Relaxed structures: MoS2 on GeS

In the stack, the two sheets are strained by up to about 3% to share a cell.

The stack (Ge12Mo12S36), relaxed in r2SCAN+rVV10:
60
Lattice="9.3625 0 0 0 10.7994 0 0 0 22.9605" pbc="T T F"
Ge 2.702 1.807 7.012
Ge 7.388 1.805 7.005
Ge 2.707 5.401 7.006
Ge 7.385 5.396 7.011
Ge 2.703 8.99 7.012
Ge 7.382 8.999 7.013
S 4.304 0 7.282
S 4.309 3.6 7.295
S 8.992 3.606 7.307
S 4.31 7.199 7.305
S 8.986 7.198 7.266
S 8.99 10.796 7.303
S 1.978 1.802 9.315
S 6.672 1.797 9.291
S 1.981 5.405 9.3
S 6.654 5.397 9.319
S 1.979 8.991 9.313
S 6.656 9.003 9.319
Ge 0.372 0 9.595
Ge 5.041 0.011 9.568
Ge 0.368 3.601 9.597
Ge 5.046 3.583 9.584
Ge 0.351 7.199 9.56
Ge 5.05 7.202 9.6
S 0.311 1.967 12.829
S 3.436 1.97 12.824
S 6.55 1.969 12.832
S 1.871 4.664 12.831
S 4.994 4.678 12.838
S 8.112 4.673 12.827
S 3.424 7.371 12.833
S 6.555 7.365 12.829
S 1.872 10.069 12.831
S 4.995 10.061 12.842
S 8.11 10.069 12.829
S 0.317 7.375 12.853
Mo 0.31 0.169 14.406
Mo 3.433 0.172 14.405
Mo 6.553 0.169 14.41
Mo 1.873 2.866 14.404
Mo 4.992 2.872 14.405
Mo 8.113 2.871 14.403
Mo 0.312 5.567 14.408
Mo 3.429 5.571 14.408
Mo 6.556 5.57 14.411
Mo 1.874 8.273 14.418
Mo 4.992 8.263 14.409
Mo 8.111 8.272 14.411
S 0.308 1.971 15.978
S 3.435 1.972 15.98
S 6.552 1.973 15.98
S 1.871 4.666 15.981
S 4.99 4.672 15.982
S 8.117 4.668 15.982
S 0.309 7.37 15.986
S 3.435 7.369 15.987
S 6.553 7.369 15.984
S 1.872 10.078 15.984
S 4.99 10.069 15.981
S 8.115 10.072 15.984
